Relaxed point defects in TlPb3Te4 (Pm-3m)

Each is one defect in a periodic cell, named by the atoms that it adds and removes. Nearby atoms may have rearranged, and its site needn't be the most stable one. Unless it was free, the lattice is the bulk crystal's, which may come from another functional.

One interstitial H atom (HPb12Te16Tl4), relaxed in r2SCAN with the lattice free:
33
Lattice="6.5247 6.6075 6.5242 -6.5239 6.6064 -6.5244 -6.5239 6.6066 6.5242" pbc="T T T"
Pb -3.21 3.353 -0.019
Te -3.166 6.521 -0.019
H -6.503 8.396 -0.019
Pb -9.812 9.978 -0.019
Pb -3.16 9.974 -0.019
Te -6.49 10.098 -0.019
Te -9.821 13.126 -0.019
Te -3.149 13.124 -0.019
Pb 0.039 3.37 3.179
Te 0.038 6.519 3.169
Pb -3.226 6.628 3.239
Te -3.224 9.827 3.243
Pb 0.039 9.962 3.231
Te 0.038 13.129 3.188
Pb -9.75 13.235 3.247
Pb -3.217 13.235 3.247
Te -9.748 16.434 3.243
Te -3.224 16.434 3.242
Pb -6.485 9.976 3.307
Te -6.486 13.125 3.317
Tl -6.484 6.672 6.505
Tl 0.042 6.74 6.505
Te 0.036 9.807 6.505
Te -6.487 9.872 6.505
Pb -3.233 9.963 6.505
Tl 0.048 12.848 6.505
Te -3.275 13.129 6.505
Tl -6.48 13.279 6.505
Te -6.487 16.478 6.505
Pb 0.039 9.962 9.779
Te 0.038 13.129 9.822
Pb -3.217 13.235 9.763
Te -3.224 16.434 9.768
